Relaxed structures: Pa-3 PtAs2(110) on P63/mmc MoTe2(0001)

2 cells of PtAs2(110) on 10 of MoTe2(0001), with [001] along [1-100]; the film is strained by +4.5% and +2.4% in the plane and −2.5% along its normal. The learned potential PET-MAD placed the film on the substrate, for up to three pairs of terminations. DFT then relaxed up to 6 Å on each side of the interface, with the rest of the substrate held and the rest of the film rigid, and the same atoms of each slab alone.

The interface (88 As, 40 Mo, 44 Pt and 80 Te atoms), relaxed in r2SCAN+rVV10:
252
Lattice="0 6.1415 0 -17.7291 0 0 0 0 64" pbc="T T F"
Te -15.961 1.024 7.385
Te -12.415 1.024 7.385
Te -8.87 1.024 7.385
Te -5.324 1.024 7.385
Te -1.778 1.024 7.385
Te -14.188 4.094 7.385
Te -10.642 4.094 7.385
Te -7.097 4.094 7.385
Te -3.551 4.094 7.385
Te -0.005 4.094 7.385
Mo -14.19 2.048 9.175
Mo -10.644 2.048 9.175
Mo -7.099 2.048 9.175
Mo -3.553 2.048 9.175
Mo -0.007 2.048 9.175
Mo -15.963 5.119 9.175
Mo -12.417 5.119 9.175
Mo -8.871 5.119 9.175
Mo -5.326 5.119 9.175
Mo -1.78 5.119 9.175
Te -15.962 1.024 10.968
Te -12.416 1.024 10.968
Te -8.87 1.024 10.968
Te -5.325 1.024 10.968
Te -1.779 1.024 10.968
Te -14.189 4.094 10.968
Te -10.643 4.094 10.968
Te -7.098 4.094 10.968
Te -3.552 4.094 10.968
Te -0.006 4.094 10.968
Te -14.183 2.047 14.446
Te -10.637 2.047 14.446
Te -7.092 2.047 14.446
Te -3.546 2.047 14.446
Te 0 2.047 14.446
Te -15.956 5.118 14.446
Te -12.41 5.118 14.446
Te -8.865 5.118 14.446
Te -5.319 5.118 14.446
Te -1.773 5.118 14.446
Mo -15.956 1.024 16.242
Mo -12.41 1.024 16.242
Mo -8.865 1.024 16.242
Mo -5.319 1.024 16.242
Mo -1.773 1.024 16.242
Mo -14.183 4.094 16.242
Mo -10.637 4.094 16.242
Mo -7.092 4.094 16.242
Mo -3.546 4.094 16.242
Mo 0 4.094 16.242
Te -14.183 2.047 18.037
Te -10.637 2.047 18.037
Te -7.092 2.047 18.037
Te -3.546 2.047 18.037
Te 0 2.047 18.037
Te -15.956 5.118 18.037
Te -12.41 5.118 18.037
Te -8.865 5.118 18.037
Te -5.319 5.118 18.037
Te -1.773 5.118 18.037
Te -15.956 1.024 21.566
Te -12.41 1.024 21.566
Te -8.865 1.024 21.566
Te -5.319 1.024 21.566
Te -1.773 1.024 21.566
Te -14.183 4.094 21.566
Te -10.637 4.094 21.566
Te -7.092 4.094 21.566
Te -3.546 4.094 21.566
Te 0 4.094 21.566
Mo -14.183 2.047 23.361
Mo -10.637 2.047 23.361
Mo -7.092 2.047 23.361
Mo -3.546 2.047 23.361
Mo 0 2.047 23.361
Mo -15.956 5.118 23.361
Mo -12.41 5.118 23.361
Mo -8.865 5.118 23.361
Mo -5.319 5.118 23.361
Mo -1.773 5.118 23.361
Te -15.956 1.024 25.157
Te -12.41 1.024 25.157
Te -8.865 1.024 25.157
Te -5.319 1.024 25.157
Te -1.773 1.024 25.157
Te -14.183 4.094 25.157
Te -10.637 4.094 25.157
Te -7.092 4.094 25.157
Te -3.546 4.094 25.157
Te 0 4.094 25.157
Te -17.639 2.067 28.549
Te -3.485 2.067 28.58
Te -15.868 5.124 28.572
Te -5.263 5.135 28.598
Te -1.693 5.119 28.592
Te -14.073 2.079 28.712
Te -10.564 2.108 28.663
Te -7.04 2.082 28.667
Te -12.298 5.129 28.652
Te -8.835 5.138 28.725
Mo -1.672 1.058 30.337
Mo -15.963 0.98 30.382
Mo -5.211 1.014 30.401
Mo -17.617 4.09 30.385
Mo -3.487 4.12 30.384
Mo -14.111 4.249 30.441
Mo -6.985 4.159 30.448
Mo -12.236 0.978 30.456
Mo -8.84 1.081 30.463
Mo -10.618 4.093 30.548
Te -14.116 2.073 32.001
Te -3.418 2.066 32.147
Te -1.688 5.151 32.145
Te -17.678 2.055 32.172
Te -6.998 2.083 32.151
Te -10.563 2.045 32.342
Te -15.94 5.139 32.265
Te -5.18 5.148 32.264
Te -8.765 5.177 32.278
Te -12.38 5.154 32.379
As -5.07 1.715 34.612
As -14.084 1.569 34.705
As -9.482 3.293 35.21
As -0.747 3.368 35.199
Pt -13.056 5.61 35.254
As -16.579 1.717 35.394
As -7.594 1.661 35.402
Pt -8.58 5.543 35.381
Pt -4.323 5.671 35.365
Pt -17.542 5.591 35.468
As -13.011 3.282 36.135
As -10.81 0.209 36.157
As -2.035 0.249 36.172
As -4.148 3.314 36.206
Pt -10.764 2.509 37.233
As -14.215 0.105 37.341
Pt -1.92 2.54 37.266
As -16.181 4.783 37.281
As -7.34 4.806 37.309
As -5.417 0.163 37.418
Pt -15.211 2.466 37.365
Pt -6.368 2.501 37.431
As -10.779 4.908 38.175
As -1.922 4.928 38.188
As -17.454 1.786 38.394
As -8.605 1.783 38.404
As -11.973 1.783 39.338
Pt -17.433 5.583 39.349
As -3.115 1.794 39.353
As -13.96 3.217 39.389
As -5.089 3.242 39.418
Pt -12.962 5.565 39.365
Pt -8.579 5.578 39.359
Pt -4.107 5.584 39.388
As -17.413 3.223 40.351
As -8.549 3.223 40.351
As -15.209 0.153 40.453
As -6.344 0.153 40.453
As -9.785 0.173 41.431
As -0.92 0.173 41.431
Pt -15.21 2.517 41.438
Pt -10.778 2.514 41.436
Pt -6.345 2.517 41.438
Pt -1.913 2.514 41.436
As -11.775 4.86 41.443
As -2.91 4.86 41.443
As -15.218 4.88 42.422
As -6.353 4.88 42.422
As -13.004 1.803 42.521
As -4.139 1.803 42.521
As -16.44 1.804 43.5
As -7.575 1.804 43.5
As -9.553 3.229 43.507
As -0.688 3.229 43.507
Pt -17.429 5.587 43.503
Pt -12.995 5.584 43.505
Pt -8.564 5.587 43.503
Pt -4.13 5.584 43.505
As -12.981 3.223 44.486
As -4.116 3.223 44.486
As -10.776 0.153 44.589
As -1.912 0.153 44.589
As -14.217 0.173 45.566
As -5.353 0.173 45.566
Pt -15.21 2.514 45.572
Pt -10.778 2.517 45.573
Pt -6.346 2.514 45.572
Pt -1.913 2.517 45.573
As -16.207 4.86 45.578
As -7.343 4.86 45.578
As -10.786 4.88 46.558
As -1.921 4.88 46.558
As -17.436 1.803 46.656
As -8.572 1.803 46.656
As -12.008 1.804 47.636
As -3.143 1.804 47.636
As -13.985 3.229 47.642
As -5.12 3.229 47.642
Pt -17.427 5.584 47.64
Pt -12.997 5.587 47.639
Pt -8.562 5.584 47.64
Pt -4.132 5.587 47.639
As -17.413 3.223 48.622
As -8.549 3.223 48.622
As -15.209 0.153 48.724
As -6.344 0.153 48.724
As -9.785 0.173 49.701
As -0.92 0.173 49.701
Pt -15.21 2.517 49.708
Pt -10.778 2.514 49.707
Pt -6.345 2.517 49.708
Pt -1.913 2.514 49.707
As -11.775 4.86 49.713
As -2.91 4.86 49.713
As -15.218 4.88 50.693
As -6.353 4.88 50.693
As -13.004 1.803 50.792
As -4.139 1.803 50.792
As -16.492 1.793 51.732
As -7.627 1.793 51.732
As -9.598 3.234 51.806
As -0.733 3.234 51.806
Pt -17.459 5.59 51.754
Pt -12.98 5.592 51.796
Pt -8.595 5.59 51.754
Pt -4.115 5.592 51.796
As -12.943 3.23 52.745
As -4.079 3.23 52.745
As -10.768 0.128 52.958
As -1.904 0.128 52.958
Pt -15.207 2.515 53.727
Pt -6.343 2.515 53.727
As -16.134 4.846 53.69
As -7.27 4.846 53.69
As -14.25 0.233 53.81
As -5.386 0.233 53.81
Pt -10.78 2.52 53.936
Pt -1.915 2.52 53.936
As -17.38 1.756 55.039
As -8.515 1.756 55.039
As -10.677 4.83 54.968
As -1.813 4.83 54.968
Pt -12.925 5.631 55.638
Pt -4.06 5.631 55.638
Pt -17.235 5.441 55.706
Pt -8.371 5.441 55.706
As -14.003 3.367 55.784
As -5.138 3.367 55.784
As -12.072 1.729 55.978
As -3.207 1.729 55.978
As -16.463 3.378 56.719
As -7.598 3.378 56.719

The strained slab of Pa-3 PtAs2(110) alone (88 As and 44 Pt atoms), relaxed in r2SCAN+rVV10:
132
Lattice="0 6.1415 0 -17.7291 0 0 0 0 35.84" pbc="T T F"
As -13.783 1.614 6.742
As -4.919 1.614 6.742
As -9.395 3.347 7.501
As -0.53 3.347 7.501
As -16.284 1.697 7.65
As -7.419 1.697 7.65
Pt -17.379 5.586 7.832
Pt -8.515 5.586 7.832
Pt -13.076 5.684 7.802
Pt -4.211 5.684 7.802
As -10.759 0.233 8.516
As -1.894 0.233 8.516
As -12.961 3.243 8.462
As -4.096 3.243 8.462
Pt -10.677 2.518 9.556
Pt -1.813 2.518 9.556
Pt -15.143 2.509 9.736
Pt -6.279 2.509 9.736
As -16.12 4.803 9.679
As -7.256 4.803 9.679
As -14.215 0.194 9.764
As -5.351 0.194 9.764
As -10.711 4.912 10.521
As -1.846 4.912 10.521
As -17.387 1.812 10.734
As -8.523 1.812 10.734
As -11.896 1.807 11.671
As -3.032 1.807 11.671
As -13.883 3.251 11.746
As -5.018 3.251 11.746
Pt -17.376 5.603 11.704
Pt -12.903 5.594 11.722
Pt -8.512 5.603 11.704
Pt -4.038 5.594 11.721
As -17.349 3.241 12.695
As -8.485 3.241 12.695
As -15.145 0.171 12.797
As -6.28 0.171 12.797
As -9.721 0.19 13.774
As -0.857 0.19 13.774
Pt -15.146 2.535 13.781
Pt -10.714 2.532 13.78
Pt -6.281 2.535 13.781
Pt -1.85 2.532 13.78
As -11.711 4.878 13.786
As -2.847 4.878 13.786
As -15.154 4.897 14.766
As -6.289 4.897 14.766
As -12.94 1.821 14.865
As -4.076 1.821 14.865
As -16.376 1.822 15.844
As -7.511 1.822 15.844
Pt -17.365 5.604 15.847
Pt -12.931 5.601 15.849
Pt -8.501 5.604 15.847
Pt -4.066 5.601 15.849
As -9.489 3.247 15.851
As -0.624 3.247 15.851
As -12.917 3.241 16.83
As -4.052 3.241 16.83
As -10.712 0.171 16.933
As -1.848 0.171 16.933
As -14.153 0.19 17.91
As -5.289 0.19 17.91
Pt -15.146 2.532 17.915
Pt -10.714 2.535 17.917
Pt -6.282 2.532 17.915
Pt -1.849 2.535 17.917
As -16.143 4.878 17.922
As -7.279 4.878 17.922
As -10.722 4.897 18.901
As -1.857 4.897 18.901
As -17.372 1.821 19
As -8.508 1.821 19
As -11.944 1.822 19.98
As -3.079 1.822 19.98
As -13.921 3.247 19.986
As -5.057 3.247 19.986
Pt -17.363 5.601 19.984
Pt -12.933 5.604 19.982
Pt -8.499 5.601 19.984
Pt -4.068 5.604 19.982
As -17.349 3.241 20.965
As -8.485 3.241 20.965
As -15.145 0.171 21.068
As -6.28 0.171 21.068
As -9.721 0.19 22.045
As -0.857 0.19 22.045
Pt -15.146 2.535 22.052
Pt -10.714 2.532 22.051
Pt -6.281 2.535 22.052
Pt -1.85 2.532 22.051
As -11.711 4.878 22.057
As -2.847 4.878 22.057
As -15.154 4.897 23.037
As -6.289 4.897 23.037
As -12.94 1.821 23.135
As -4.076 1.821 23.135
As -16.428 1.81 24.075
As -7.563 1.81 24.075
As -9.534 3.252 24.149
As -0.669 3.252 24.149
Pt -17.395 5.608 24.098
Pt -12.916 5.609 24.14
Pt -8.531 5.608 24.098
Pt -4.051 5.609 24.14
As -12.88 3.248 25.089
As -4.015 3.248 25.089
As -10.704 0.146 25.302
As -1.84 0.146 25.302
As -16.07 4.864 26.034
As -7.206 4.864 26.034
Pt -15.143 2.533 26.071
Pt -6.279 2.533 26.071
As -14.186 0.251 26.154
As -5.322 0.251 26.154
Pt -10.716 2.538 26.279
Pt -1.851 2.538 26.279
As -10.614 4.847 27.312
As -1.749 4.847 27.312
As -17.316 1.774 27.383
As -8.452 1.774 27.383
Pt -17.172 5.458 28.049
Pt -8.307 5.458 28.049
Pt -12.861 5.648 27.982
Pt -3.997 5.648 27.982
As -13.939 3.384 28.128
As -5.074 3.384 28.128
As -12.008 1.747 28.322
As -3.143 1.747 28.322
As -16.399 3.395 29.062
As -7.534 3.395 29.062
